Relaxed structures: Pnma BiCuS2(001) on Fm-3m MgO(100)

3 cells of BiCuS2(001) on 8 of MgO(100), with [100] along [011]; the film is strained by +1.4% and −4.2% in the plane and +1.1% along its normal. The learned potential PET-MAD placed the film on the substrate, for up to three pairs of terminations. DFT then relaxed up to 6 Å on each side of the interface, with the rest of the substrate held and the rest of the film rigid, and the same atoms of each slab alone.

The strained slab of Pnma BiCuS2(001) alone (24 Bi, 24 Cu and 48 S atoms), relaxed in r2SCAN+rVV10:
96
Lattice="5.9181 0 0 0 11.8363 0 0 0 40.96" pbc="T T F"
S 5.813 2.968 6.792
S 5.813 6.914 6.792
S 5.813 10.859 6.792
Cu 2.007 2.966 7.48
Cu 2.007 6.911 7.48
Cu 2.007 10.857 7.48
S 2.876 0.994 8.036
S 2.876 4.939 8.036
S 2.876 8.885 8.036
Bi 5.395 0.996 8.498
Bi 5.395 4.941 8.498
Bi 5.395 8.887 8.498
Bi 2.187 2.978 10.526
Bi 2.187 6.923 10.526
Bi 2.187 10.869 10.526
S 4.69 2.961 10.963
S 4.69 6.906 10.963
S 4.69 10.852 10.963
Cu 5.286 0.981 12.061
Cu 5.286 4.926 12.061
Cu 5.286 8.871 12.061
S 1.625 1.004 12.19
S 1.625 4.95 12.19
S 1.625 8.895 12.19
S 4.585 1.004 14.235
S 4.585 4.949 14.235
S 4.585 8.894 14.235
Cu 2.327 0.977 14.362
Cu 2.327 4.923 14.362
Cu 2.327 8.868 14.362
S 1.705 2.954 15.421
S 1.705 6.899 15.421
S 1.705 10.845 15.421
Bi 5.125 2.989 15.936
Bi 5.125 6.934 15.936
Bi 5.125 10.879 15.936
Bi 2.459 0.964 17.757
Bi 2.459 4.91 17.757
Bi 2.459 8.855 17.757
S 5.879 1.004 18.27
S 5.879 4.95 18.27
S 5.879 8.895 18.27
Cu 5.25 2.983 19.328
Cu 5.25 6.929 19.328
Cu 5.25 10.874 19.328
S 2.994 2.955 19.461
S 2.994 6.9 19.461
S 2.994 10.845 19.461
S 0.035 2.956 21.5
S 0.035 6.901 21.5
S 0.035 10.847 21.5
Cu 2.292 2.977 21.634
Cu 2.292 6.922 21.634
Cu 2.292 10.868 21.634
S 2.918 1.001 22.691
S 2.918 4.947 22.691
S 2.918 8.892 22.691
Bi 5.416 0.968 23.202
Bi 5.416 4.913 23.202
Bi 5.416 8.859 23.202
Bi 2.162 2.992 25.024
Bi 2.162 6.937 25.024
Bi 2.162 10.883 25.024
S 4.662 2.955 25.537
S 4.662 6.901 25.537
S 4.662 10.846 25.537
Cu 5.286 0.981 26.597
Cu 5.286 4.926 26.597
Cu 5.286 8.871 26.597
S 1.625 1.004 26.727
S 1.625 4.95 26.727
S 1.625 8.895 26.727
S 4.585 1.004 28.771
S 4.585 4.949 28.771
S 4.585 8.894 28.771
Cu 2.327 0.977 28.898
Cu 2.327 4.923 28.898
Cu 2.327 8.868 28.898
S 1.732 2.957 29.973
S 1.732 6.902 29.973
S 1.732 10.848 29.973
Bi 5.145 2.978 30.433
Bi 5.145 6.923 30.433
Bi 5.145 10.868 30.433
Bi 2.425 0.994 32.462
Bi 2.425 4.94 32.462
Bi 2.425 8.885 32.462
S 5.834 0.988 32.923
S 5.834 4.934 32.923
S 5.834 8.879 32.923
Cu 4.947 2.961 33.465
Cu 4.947 6.906 33.465
Cu 4.947 10.852 33.465
S 2.851 2.965 34.174
S 2.851 6.91 34.174
S 2.851 10.856 34.174
